Relaxed surfaces of CuIn4Nb5O20 (P2/c)

Miller indices refer to the conventional cell with roughly a = 11.3 Å, b = 5.8 Å, c = 10.8 Å, beta = 92.4°. A slab's termination, or an adsorbate's site, needn't be the most stable one. Unless it was free, the lattice is the bulk crystal's, which may come from another functional.

A (010) slab with H added as an adsorbate (4 Cu, 1 H, 16 In, 20 Nb and 80 O atoms, net moment 1 μB), relaxed in r2SCAN with the first 75 atoms held:
121
Lattice="10.8264 0 0 -0.5064 11.3578 0 0 0 25.0943" pbc="T T F"
O 8.811 1.43 6.191
O 5.084 3.039 6.177
O 2.133 3.687 6.173
O 9.316 5.337 6.197
O 6.417 6.021 6.197
O 2.773 7.67 6.173
O -0.177 8.318 6.177
O 6.922 9.928 6.191
O 1.004 0.785 6.353
O 3.902 10.573 6.353
In 6.965 2.267 6.7
In 8.768 9.091 6.7
Cu 2.707 0 6.824
In 0.322 4.539 6.779
In 4.584 6.819 6.779
Nb 10.272 1.091 7.326
Nb 3.599 3.332 7.261
Nb 7.867 5.679 7.32
Nb 1.308 8.026 7.261
Nb 5.461 10.266 7.326
O 6.181 0.773 7.841
O 3.849 5.222 7.809
O 1.058 6.136 7.809
O 9.552 10.585 7.841
O 3.373 1.425 7.857
O 10.411 2.98 7.885
O 7.598 3.801 7.882
O 8.135 7.557 7.882
O 5.322 8.378 7.885
O 1.534 9.933 7.857
O 4.93 2.98 8.99
O 2.215 3.778 8.951
O 9.258 5.252 8.992
O 6.475 6.106 8.992
O 2.692 7.58 8.951
O -0.023 8.378 8.99
O 0.733 0.78 9.056
O 8.82 1.424 9.061
O 6.913 9.934 9.061
O 4.174 10.578 9.056
Nb 2.453 5.679 9.436
Nb 4.854 1.093 9.515
Nb 9.047 3.327 9.494
Nb 6.686 8.031 9.494
Nb 0.053 10.265 9.515
In 5.742 4.551 10.193
In 9.991 6.806 10.193
In 1.558 2.271 10.266
In 3.349 9.087 10.266
Cu 8.12 0 10.36
O 6.39 0.966 10.585
O 7.571 3.527 10.64
O 3.908 5.578 10.61
O 0.999 5.78 10.61
O 8.162 7.831 10.64
O 9.343 10.392 10.585
O 3.377 1.186 10.709
O 10.494 3.26 10.685
O 5.239 8.098 10.685
O 1.53 10.171 10.709
O 8.79 1.186 11.885
O 5.081 3.259 11.91
O -0.174 8.098 11.91
O 6.943 10.171 11.885
O 0.977 0.966 12.009
O 2.157 3.527 11.954
O 9.321 5.578 11.985
O 6.412 5.78 11.985
O 2.749 7.831 11.954
O 3.93 10.392 12.009
Cu 2.707 0 12.235
In 6.971 2.271 12.329
In 8.762 9.087 12.329
In 0.329 4.551 12.402
In 4.578 6.806 12.402
Nb 10.276 1.116 13.085
Nb 3.637 3.372 13.09
Nb 1.273 8.023 13.094
Nb 5.473 10.264 13.097
Nb 7.866 5.684 13.156
O 3.397 1.423 13.524
O 1.514 9.945 13.52
O 6.155 0.768 13.584
O 10.389 3.007 13.624
O 7.628 3.769 13.636
O 3.837 5.257 13.598
O 1.053 6.11 13.596
O 8.108 7.572 13.645
O 5.327 8.372 13.619
O 9.554 10.597 13.551
O 0.76 0.774 14.747
O 4.918 3.005 14.704
O 2.151 3.826 14.696
O 2.713 7.549 14.707
O -0.051 8.368 14.701
O 8.822 1.493 14.766
O 9.215 5.236 14.802
O 6.452 6.112 14.758
O 6.918 9.832 14.77
O 4.162 10.595 14.841
Nb 4.602 1.119 15.228
Nb 8.952 3.344 15.329
Nb 2.41 5.689 15.277
Nb 0.194 10.244 15.275
Nb 6.715 7.995 15.354
Cu 7.986 11.162 15.437
In 5.669 4.56 15.808
In 9.982 6.839 15.815
In 1.376 2.354 15.868
In 3.432 9.018 15.924
O 9.509 10.432 16.291
O 3.174 1.448 16.354
O 7.426 3.599 16.417
O 3.857 5.354 16.407
O 0.97 6.019 16.405
O 8.181 7.637 16.439
O 1.619 9.881 16.427
O 6.063 1.193 16.457
O 10.4 3.118 16.477
O 5.245 8.223 16.478
H 6.66 1.948 16.626

A (010) slab with H added as an adsorbate (4 Cu, 1 H, 16 In, 20 Nb and 80 O atoms, net moment 1 μB), relaxed in r2SCAN with the first 75 atoms held:
121
Lattice="10.8264 0 0 -0.5064 11.3578 0 0 0 25.0943" pbc="T T F"
O 8.811 1.43 6.191
O 5.084 3.039 6.177
O 2.133 3.687 6.173
O 9.316 5.337 6.197
O 6.417 6.021 6.197
O 2.773 7.67 6.173
O -0.177 8.318 6.177
O 6.922 9.928 6.191
O 1.004 0.785 6.353
O 3.902 10.573 6.353
In 6.965 2.267 6.7
In 8.768 9.091 6.7
Cu 2.707 0 6.824
In 0.322 4.539 6.779
In 4.584 6.819 6.779
Nb 10.272 1.091 7.326
Nb 3.599 3.332 7.261
Nb 7.867 5.679 7.32
Nb 1.308 8.026 7.261
Nb 5.461 10.266 7.326
O 6.181 0.773 7.841
O 3.849 5.222 7.809
O 1.058 6.136 7.809
O 9.552 10.585 7.841
O 3.373 1.425 7.857
O 10.411 2.98 7.885
O 7.598 3.801 7.882
O 8.135 7.557 7.882
O 5.322 8.378 7.885
O 1.534 9.933 7.857
O 4.93 2.98 8.99
O 2.215 3.778 8.951
O 9.258 5.252 8.992
O 6.475 6.106 8.992
O 2.692 7.58 8.951
O -0.023 8.378 8.99
O 0.733 0.78 9.056
O 8.82 1.424 9.061
O 6.913 9.934 9.061
O 4.174 10.578 9.056
Nb 2.453 5.679 9.436
Nb 4.854 1.093 9.515
Nb 9.047 3.327 9.494
Nb 6.686 8.031 9.494
Nb 0.053 10.265 9.515
In 5.742 4.551 10.193
In 9.991 6.806 10.193
In 1.558 2.271 10.266
In 3.349 9.087 10.266
Cu 8.12 0 10.36
O 6.39 0.966 10.585
O 7.571 3.527 10.64
O 3.908 5.578 10.61
O 0.999 5.78 10.61
O 8.162 7.831 10.64
O 9.343 10.392 10.585
O 3.377 1.186 10.709
O 10.494 3.26 10.685
O 5.239 8.098 10.685
O 1.53 10.171 10.709
O 8.79 1.186 11.885
O 5.081 3.259 11.91
O -0.174 8.098 11.91
O 6.943 10.171 11.885
O 0.977 0.966 12.009
O 2.157 3.527 11.954
O 9.321 5.578 11.985
O 6.412 5.78 11.985
O 2.749 7.831 11.954
O 3.93 10.392 12.009
Cu 2.707 0 12.235
In 6.971 2.271 12.329
In 8.762 9.087 12.329
In 0.329 4.551 12.402
In 4.578 6.806 12.402
Nb 10.275 1.135 13.099
Nb 3.635 3.34 13.091
Nb 1.28 8.019 13.093
Nb 5.458 10.254 13.084
Nb 7.865 5.678 13.159
O 3.396 1.417 13.519
O 1.564 9.914 13.52
O 6.17 0.769 13.558
O 10.373 2.991 13.602
O 7.606 3.788 13.648
O 3.843 5.245 13.598
O 1.056 6.095 13.606
O 8.094 7.599 13.635
O 9.531 10.578 13.642
O 5.273 8.375 13.659
O 4.922 3.002 14.724
O 2.16 3.796 14.704
O 2.7 7.518 14.699
O -0.051 8.356 14.716
O 4.134 10.611 14.745
O 0.747 0.8 14.753
O 8.781 1.529 14.772
O 9.261 5.242 14.761
O 6.496 6.132 14.775
O 6.912 9.871 14.777
Nb 0.052 10.257 15.202
Nb 4.656 1.132 15.288
Nb 2.445 5.65 15.272
Cu 7.673 0.222 15.443
Nb 8.96 3.368 15.36
Nb 6.828 8.01 15.357
In 5.718 4.554 15.809
In 10.055 6.788 15.83
In 3.636 8.945 15.755
In 1.417 2.333 15.92
O 6.165 0.955 16.311
O 3.219 1.453 16.443
O 7.506 3.732 16.449
O 3.899 5.353 16.395
O 1.024 5.983 16.434
O 8.281 7.648 16.44
O 1.8 9.832 16.403
O 10.441 3.139 16.474
O 5.376 8.21 16.515
O 9.911 10.35 16.629
H 1.632 9.973 17.339

A (010) slab (4 Cu, 16 In, 20 Nb and 80 O atoms), relaxed in r2SCAN with the first 75 atoms held:
120
Lattice="10.8264 0 0 -0.5064 11.3578 0 0 0 25.0943" pbc="T T F"
O 8.811 1.43 6.191
O 5.084 3.039 6.177
O 2.133 3.687 6.173
O 9.316 5.337 6.197
O 6.417 6.021 6.197
O 2.773 7.67 6.173
O -0.177 8.318 6.177
O 6.922 9.928 6.191
O 1.004 0.785 6.353
O 3.902 10.573 6.353
In 6.965 2.267 6.7
In 8.768 9.091 6.7
Cu 2.707 0 6.824
In 0.322 4.539 6.779
In 4.584 6.819 6.779
Nb 10.272 1.091 7.326
Nb 3.599 3.332 7.261
Nb 7.867 5.679 7.32
Nb 1.308 8.026 7.261
Nb 5.461 10.266 7.326
O 6.181 0.773 7.841
O 3.849 5.222 7.809
O 1.058 6.136 7.809
O 9.552 10.585 7.841
O 3.373 1.425 7.857
O 10.411 2.98 7.885
O 7.598 3.801 7.882
O 8.135 7.557 7.882
O 5.322 8.378 7.885
O 1.534 9.933 7.857
O 4.93 2.98 8.99
O 2.215 3.778 8.951
O 9.258 5.252 8.992
O 6.475 6.106 8.992
O 2.692 7.58 8.951
O -0.023 8.378 8.99
O 0.733 0.78 9.056
O 8.82 1.424 9.061
O 6.913 9.934 9.061
O 4.174 10.578 9.056
Nb 2.453 5.679 9.436
Nb 4.854 1.093 9.515
Nb 9.047 3.327 9.494
Nb 6.686 8.031 9.494
Nb 0.053 10.265 9.515
In 5.742 4.551 10.193
In 9.991 6.806 10.193
In 1.558 2.271 10.266
In 3.349 9.087 10.266
Cu 8.12 0 10.36
O 6.39 0.966 10.585
O 7.571 3.527 10.64
O 3.908 5.578 10.61
O 0.999 5.78 10.61
O 8.162 7.831 10.64
O 9.343 10.392 10.585
O 3.377 1.186 10.709
O 10.494 3.26 10.685
O 5.239 8.098 10.685
O 1.53 10.171 10.709
O 8.79 1.186 11.885
O 5.081 3.259 11.91
O -0.174 8.098 11.91
O 6.943 10.171 11.885
O 0.977 0.966 12.009
O 2.157 3.527 11.954
O 9.321 5.578 11.985
O 6.412 5.78 11.985
O 2.749 7.831 11.954
O 3.93 10.392 12.009
Cu 2.707 0 12.235
In 6.971 2.271 12.329
In 8.762 9.087 12.329
In 0.329 4.551 12.402
In 4.578 6.806 12.402
Nb 10.268 1.093 13.08
Nb 3.634 3.327 13.101
Nb 1.273 8.031 13.101
Nb 5.466 10.265 13.08
Nb 7.867 5.679 13.158
O 6.147 0.78 13.541
O 3.406 1.424 13.534
O 1.499 9.934 13.534
O 9.586 10.578 13.54
O 10.342 2.98 13.605
O 7.628 3.779 13.644
O 3.844 5.252 13.604
O 1.061 6.106 13.604
O 8.104 7.58 13.644
O 5.39 8.378 13.605
O 8.785 1.424 14.739
O 4.998 2.98 14.71
O 2.185 3.801 14.714
O 2.722 7.557 14.713
O -0.092 8.379 14.71
O 6.947 9.934 14.737
O 0.767 0.773 14.755
O 9.261 5.223 14.787
O 6.47 6.136 14.787
O 4.138 10.585 14.753
Nb 4.859 1.091 15.27
Nb 9.013 3.331 15.333
Nb 2.454 5.679 15.275
Nb 6.721 8.026 15.333
Nb 0.046 10.267 15.27
Cu 8.119 0 15.772
In 5.735 4.538 15.815
In 9.999 6.819 15.815
In 1.553 2.266 15.895
In 3.353 9.092 15.895
O 6.415 0.785 16.244
O 9.314 10.572 16.243
O 3.398 1.429 16.404
O 10.497 3.04 16.417
O 7.546 3.686 16.421
O 3.904 5.339 16.399
O 1.004 6.019 16.399
O 8.187 7.67 16.421
O 5.236 8.321 16.417
O 1.507 9.928 16.404

A (010) slab with H2O added as an adsorbate (4 Cu, 2 H, 16 In, 20 Nb and 81 O atoms), relaxed in r2SCAN with the first 75 atoms held:
123
Lattice="10.8264 0 0 -0.5064 11.3578 0 0 0 25.0943" pbc="T T F"
O 8.811 1.43 6.191
O 5.084 3.039 6.177
O 2.133 3.687 6.173
O 9.316 5.337 6.197
O 6.417 6.021 6.197
O 2.773 7.67 6.173
O -0.177 8.318 6.177
O 6.922 9.928 6.191
O 1.004 0.785 6.353
O 3.902 10.573 6.353
In 6.965 2.267 6.7
In 8.768 9.091 6.7
Cu 2.707 0 6.824
In 0.322 4.539 6.779
In 4.584 6.819 6.779
Nb 10.272 1.091 7.326
Nb 3.599 3.332 7.261
Nb 7.867 5.679 7.32
Nb 1.308 8.026 7.261
Nb 5.461 10.266 7.326
O 6.181 0.773 7.841
O 3.849 5.222 7.809
O 1.058 6.136 7.809
O 9.552 10.585 7.841
O 3.373 1.425 7.857
O 10.411 2.98 7.885
O 7.598 3.801 7.882
O 8.135 7.557 7.882
O 5.322 8.378 7.885
O 1.534 9.933 7.857
O 4.93 2.98 8.99
O 2.215 3.778 8.951
O 9.258 5.252 8.992
O 6.475 6.106 8.992
O 2.692 7.58 8.951
O -0.023 8.378 8.99
O 0.733 0.78 9.056
O 8.82 1.424 9.061
O 6.913 9.934 9.061
O 4.174 10.578 9.056
Nb 2.453 5.679 9.436
Nb 4.854 1.093 9.515
Nb 9.047 3.327 9.494
Nb 6.686 8.031 9.494
Nb 0.053 10.265 9.515
In 5.742 4.551 10.193
In 9.991 6.806 10.193
In 1.558 2.271 10.266
In 3.349 9.087 10.266
Cu 8.12 0 10.36
O 6.39 0.966 10.585
O 7.571 3.527 10.64
O 3.908 5.578 10.61
O 0.999 5.78 10.61
O 8.162 7.831 10.64
O 9.343 10.392 10.585
O 3.377 1.186 10.709
O 10.494 3.26 10.685
O 5.239 8.098 10.685
O 1.53 10.171 10.709
O 8.79 1.186 11.885
O 5.081 3.259 11.91
O -0.174 8.098 11.91
O 6.943 10.171 11.885
O 0.977 0.966 12.009
O 2.157 3.527 11.954
O 9.321 5.578 11.985
O 6.412 5.78 11.985
O 2.749 7.831 11.954
O 3.93 10.392 12.009
Cu 2.707 0 12.235
In 6.971 2.271 12.329
In 8.762 9.087 12.329
In 0.329 4.551 12.402
In 4.578 6.806 12.402
Nb 10.267 1.098 13.077
Nb 3.635 3.309 13.1
Nb 1.28 8.06 13.102
Nb 5.464 10.251 13.088
Nb 7.867 5.677 13.156
O 6.128 0.773 13.546
O 3.398 1.415 13.533
O 1.486 9.951 13.511
O 9.575 10.585 13.533
O 10.339 2.985 13.603
O 3.85 5.25 13.603
O 1.059 6.105 13.62
O 8.136 7.57 13.639
O 5.419 8.367 13.595
O 7.62 3.777 13.651
O 0.753 0.792 14.747
O 8.777 1.43 14.736
O 4.978 2.967 14.714
O 2.186 3.815 14.723
O 2.744 7.577 14.69
O -0.075 8.39 14.71
O 6.959 9.94 14.728
O 9.277 5.213 14.782
O 6.495 6.132 14.785
O 4.129 10.542 14.802
Nb 2.469 5.7 15.229
Nb 4.851 1.059 15.276
Nb 9.017 3.327 15.336
Nb 6.762 8.027 15.331
Nb 0.025 10.287 15.267
Cu 8.112 0.007 15.772
In 5.744 4.528 15.784
In 10.02 6.815 15.787
In 1.556 2.266 15.897
In 3.34 9.056 16.015
O 6.407 0.785 16.251
O 9.294 10.592 16.254
O 3.394 1.431 16.41
O 10.506 3.047 16.422
O 7.551 3.685 16.423
O 3.924 5.389 16.388
O 1.056 6.1 16.435
O 8.227 7.666 16.423
O 5.309 8.308 16.42
O 1.473 9.997 16.384
H 2.085 7.242 17.608
H 3.61 7.075 17.735
O 2.906 7.744 17.8

A (010) slab with H2O added as an adsorbate (4 Cu, 2 H, 16 In, 20 Nb and 81 O atoms), relaxed in r2SCAN with the first 75 atoms held:
123
Lattice="10.8264 0 0 -0.5064 11.3578 0 0 0 25.0943" pbc="T T F"
O 8.811 1.43 6.191
O 5.084 3.039 6.177
O 2.133 3.687 6.173
O 9.316 5.337 6.197
O 6.417 6.021 6.197
O 2.773 7.67 6.173
O -0.177 8.318 6.177
O 6.922 9.928 6.191
O 1.004 0.785 6.353
O 3.902 10.573 6.353
In 6.965 2.267 6.7
In 8.768 9.091 6.7
Cu 2.707 0 6.824
In 0.322 4.539 6.779
In 4.584 6.819 6.779
Nb 10.272 1.091 7.326
Nb 3.599 3.332 7.261
Nb 7.867 5.679 7.32
Nb 1.308 8.026 7.261
Nb 5.461 10.266 7.326
O 6.181 0.773 7.841
O 3.849 5.222 7.809
O 1.058 6.136 7.809
O 9.552 10.585 7.841
O 3.373 1.425 7.857
O 10.411 2.98 7.885
O 7.598 3.801 7.882
O 8.135 7.557 7.882
O 5.322 8.378 7.885
O 1.534 9.933 7.857
O 4.93 2.98 8.99
O 2.215 3.778 8.951
O 9.258 5.252 8.992
O 6.475 6.106 8.992
O 2.692 7.58 8.951
O -0.023 8.378 8.99
O 0.733 0.78 9.056
O 8.82 1.424 9.061
O 6.913 9.934 9.061
O 4.174 10.578 9.056
Nb 2.453 5.679 9.436
Nb 4.854 1.093 9.515
Nb 9.047 3.327 9.494
Nb 6.686 8.031 9.494
Nb 0.053 10.265 9.515
In 5.742 4.551 10.193
In 9.991 6.806 10.193
In 1.558 2.271 10.266
In 3.349 9.087 10.266
Cu 8.12 0 10.36
O 6.39 0.966 10.585
O 7.571 3.527 10.64
O 3.908 5.578 10.61
O 0.999 5.78 10.61
O 8.162 7.831 10.64
O 9.343 10.392 10.585
O 3.377 1.186 10.709
O 10.494 3.26 10.685
O 5.239 8.098 10.685
O 1.53 10.171 10.709
O 8.79 1.186 11.885
O 5.081 3.259 11.91
O -0.174 8.098 11.91
O 6.943 10.171 11.885
O 0.977 0.966 12.009
O 2.157 3.527 11.954
O 9.321 5.578 11.985
O 6.412 5.78 11.985
O 2.749 7.831 11.954
O 3.93 10.392 12.009
Cu 2.707 0 12.235
In 6.971 2.271 12.329
In 8.762 9.087 12.329
In 0.329 4.551 12.402
In 4.578 6.806 12.402
Nb 10.266 1.096 13.075
Nb 3.632 3.334 13.103
Nb 1.274 8.044 13.107
Nb 5.461 10.245 13.083
Nb 7.866 5.673 13.157
O 6.144 0.778 13.545
O 3.398 1.427 13.534
O 1.477 9.944 13.523
O 9.564 10.585 13.531
O 10.345 2.981 13.607
O 7.625 3.773 13.647
O 3.853 5.258 13.61
O 1.082 6.111 13.61
O 8.114 7.571 13.634
O 5.407 8.366 13.596
O 8.77 1.427 14.735
O 4.985 2.967 14.724
O 2.2 3.808 14.72
O -0.112 8.373 14.694
O 6.941 9.929 14.737
O 4.12 10.562 14.734
O 0.75 0.773 14.754
O 9.27 5.212 14.784
O 6.492 6.119 14.783
O 2.719 7.597 14.774
Nb 4.857 1.067 15.237
Nb 9.013 3.327 15.335
Nb 2.467 5.704 15.284
Nb 6.752 8.009 15.33
Nb 0.017 10.263 15.258
In 5.74 4.532 15.812
In 10.018 6.805 15.814
Cu 7.611 11.353 15.762
In 1.554 2.266 15.875
In 3.378 9.118 16.016
O 9.279 10.582 16.248
O 6.375 0.742 16.266
O 3.383 1.37 16.419
O 10.498 3.031 16.418
O 7.545 3.674 16.427
O 3.914 5.337 16.403
O 1.013 6.008 16.413
O 8.217 7.657 16.425
O 5.288 8.265 16.414
O 1.435 9.927 16.393
H 3.253 11.233 17.622
O 3.791 10.434 17.81
H 4.712 10.736 17.794

A (010) slab (4 Cu, 16 In, 20 Nb and 80 O atoms), relaxed in HSE06+D4 with the first 75 atoms held:
120
Lattice="10.8264 0 0 -0.5064 11.3578 0 0 0 25.0943" pbc="T T F"
O 8.811 1.43 6.191
O 5.084 3.039 6.177
O 2.133 3.687 6.173
O 9.316 5.337 6.197
O 6.417 6.021 6.197
O 2.773 7.67 6.173
O -0.177 8.318 6.177
O 6.922 9.928 6.191
O 1.004 0.785 6.353
O 3.902 10.573 6.353
In 6.965 2.267 6.7
In 8.768 9.091 6.7
Cu 2.707 0 6.824
In 0.322 4.539 6.779
In 4.584 6.819 6.779
Nb 10.272 1.091 7.326
Nb 3.599 3.332 7.261
Nb 7.867 5.679 7.32
Nb 1.308 8.026 7.261
Nb 5.461 10.266 7.326
O 6.181 0.773 7.841
O 3.849 5.222 7.809
O 1.058 6.136 7.809
O 9.552 10.585 7.841
O 3.373 1.425 7.857
O 10.411 2.98 7.885
O 7.598 3.801 7.882
O 8.135 7.557 7.882
O 5.322 8.378 7.885
O 1.534 9.933 7.857
O 4.93 2.98 8.99
O 2.215 3.778 8.951
O 9.258 5.252 8.992
O 6.475 6.106 8.992
O 2.692 7.58 8.951
O -0.023 8.378 8.99
O 0.733 0.78 9.056
O 8.82 1.424 9.061
O 6.913 9.934 9.061
O 4.174 10.578 9.056
Nb 2.453 5.679 9.436
Nb 4.854 1.093 9.515
Nb 9.047 3.327 9.494
Nb 6.686 8.031 9.494
Nb 0.053 10.265 9.515
In 5.742 4.551 10.193
In 9.991 6.806 10.193
In 1.558 2.271 10.266
In 3.349 9.087 10.266
Cu 8.12 0 10.36
O 6.39 0.966 10.585
O 7.571 3.527 10.64
O 3.908 5.578 10.61
O 0.999 5.78 10.61
O 8.162 7.831 10.64
O 9.343 10.392 10.585
O 3.377 1.186 10.709
O 10.494 3.26 10.685
O 5.239 8.098 10.685
O 1.53 10.171 10.709
O 8.79 1.186 11.885
O 5.081 3.259 11.91
O -0.174 8.098 11.91
O 6.943 10.171 11.885
O 0.977 0.966 12.009
O 2.157 3.527 11.954
O 9.321 5.578 11.985
O 6.412 5.78 11.985
O 2.749 7.831 11.954
O 3.93 10.392 12.009
Cu 2.707 0 12.235
In 6.971 2.271 12.329
In 8.762 9.087 12.329
In 0.329 4.551 12.402
In 4.578 6.806 12.402
Nb 10.27 1.092 13.056
Nb 3.635 3.327 13.075
Nb 7.867 5.679 13.132
Nb 1.272 8.031 13.075
Nb 5.463 10.266 13.056
O 6.136 0.774 13.502
O 3.409 1.428 13.499
O 1.498 9.93 13.499
O 9.597 10.584 13.502
O 10.335 2.97 13.572
O 7.639 3.785 13.608
O 3.837 5.245 13.567
O 1.069 6.113 13.567
O 8.095 7.573 13.608
O 5.398 8.387 13.572
O 0.759 0.767 14.715
O 8.782 1.419 14.699
O 4.994 2.977 14.67
O 2.191 3.805 14.678
O 2.715 7.553 14.678
O -0.087 8.38 14.67
O 6.951 9.939 14.699
O 4.148 10.591 14.715
O 9.259 5.22 14.751
O 6.475 6.138 14.751
Nb 4.86 1.092 15.219
Nb 2.453 5.679 15.225
Nb 0.046 10.265 15.219
Nb 9.012 3.336 15.281
Nb 6.721 8.021 15.281
Cu 8.12 0 15.71
In 1.551 2.262 15.824
In 5.733 4.538 15.753
In 10 6.82 15.753
In 3.356 9.096 15.824
O 6.411 0.792 16.178
O 9.322 10.566 16.178
O 3.399 1.432 16.33
O 10.489 3.033 16.344
O 7.549 3.688 16.35
O 3.903 5.345 16.328
O 1.004 6.013 16.328
O 8.184 7.67 16.35
O 5.244 8.325 16.344
O 1.507 9.926 16.33

A (010) slab with H added as an adsorbate (4 Cu, 1 H, 16 In, 20 Nb and 80 O atoms, net moment 1 μB), relaxed in HSE06+D4 with the first 75 atoms held:
121
Lattice="10.8264 0 0 -0.5064 11.3578 0 0 0 25.0943" pbc="T T F"
O 8.811 1.43 6.191
O 5.084 3.039 6.177
O 2.133 3.687 6.173
O 9.316 5.337 6.197
O 6.417 6.021 6.197
O 2.773 7.67 6.173
O -0.177 8.318 6.177
O 6.922 9.928 6.191
O 1.004 0.785 6.353
O 3.902 10.573 6.353
In 6.965 2.267 6.7
In 8.768 9.091 6.7
Cu 2.707 0 6.824
In 0.322 4.539 6.779
In 4.584 6.819 6.779
Nb 10.272 1.091 7.326
Nb 3.599 3.332 7.261
Nb 7.867 5.679 7.32
Nb 1.308 8.026 7.261
Nb 5.461 10.266 7.326
O 6.181 0.773 7.841
O 3.849 5.222 7.809
O 1.058 6.136 7.809
O 9.552 10.585 7.841
O 3.373 1.425 7.857
O 10.411 2.98 7.885
O 7.598 3.801 7.882
O 8.135 7.557 7.882
O 5.322 8.378 7.885
O 1.534 9.933 7.857
O 4.93 2.98 8.99
O 2.215 3.778 8.951
O 9.258 5.252 8.992
O 6.475 6.106 8.992
O 2.692 7.58 8.951
O -0.023 8.378 8.99
O 0.733 0.78 9.056
O 8.82 1.424 9.061
O 6.913 9.934 9.061
O 4.174 10.578 9.056
Nb 2.453 5.679 9.436
Nb 4.854 1.093 9.515
Nb 9.047 3.327 9.494
Nb 6.686 8.031 9.494
Nb 0.053 10.265 9.515
In 5.742 4.551 10.193
In 9.991 6.806 10.193
In 1.558 2.271 10.266
In 3.349 9.087 10.266
Cu 8.12 0 10.36
O 6.39 0.966 10.585
O 7.571 3.527 10.64
O 3.908 5.578 10.61
O 0.999 5.78 10.61
O 8.162 7.831 10.64
O 9.343 10.392 10.585
O 3.377 1.186 10.709
O 10.494 3.26 10.685
O 5.239 8.098 10.685
O 1.53 10.171 10.709
O 8.79 1.186 11.885
O 5.081 3.259 11.91
O -0.174 8.098 11.91
O 6.943 10.171 11.885
O 0.977 0.966 12.009
O 2.157 3.527 11.954
O 9.321 5.578 11.985
O 6.412 5.78 11.985
O 2.749 7.831 11.954
O 3.93 10.392 12.009
Cu 2.707 0 12.235
In 6.971 2.271 12.329
In 8.762 9.087 12.329
In 0.329 4.551 12.402
In 4.578 6.806 12.402
Nb 10.276 1.117 13.064
Nb 3.637 3.376 13.063
Nb 7.867 5.684 13.13
Nb 1.273 8.023 13.068
Nb 5.475 10.266 13.078
O 3.399 1.426 13.487
O 1.514 9.942 13.483
O 9.555 10.606 13.521
O 6.152 0.76 13.552
O 10.388 3.001 13.591
O 7.636 3.776 13.599
O 3.829 5.251 13.56
O 1.06 6.117 13.56
O 8.099 7.565 13.608
O 5.324 8.379 13.587
O 0.757 0.769 14.706
O 8.835 1.499 14.726
O 4.903 3.003 14.665
O 2.153 3.833 14.659
O 6.455 6.113 14.72
O 2.707 7.544 14.669
O -0.042 8.373 14.663
O 6.912 9.825 14.726
O 9.209 5.233 14.765
O 4.166 10.607 14.802
Nb 4.587 1.122 15.178
Nb 2.408 5.691 15.228
Nb 0.203 10.243 15.229
Nb 8.949 3.342 15.275
Nb 6.713 7.994 15.297
Cu 7.997 11.154 15.388
In 5.666 4.56 15.742
In 9.98 6.841 15.749
In 1.365 2.357 15.798
In 3.439 9.019 15.852
O 9.539 10.43 16.24
O 3.163 1.45 16.281
O 7.424 3.593 16.343
O 3.855 5.356 16.336
O 0.97 6.021 16.334
O 6.038 1.207 16.4
O 10.393 3.125 16.407
O 8.178 7.641 16.362
O 5.25 8.226 16.407
O 1.63 9.881 16.354
H 6.635 1.955 16.574
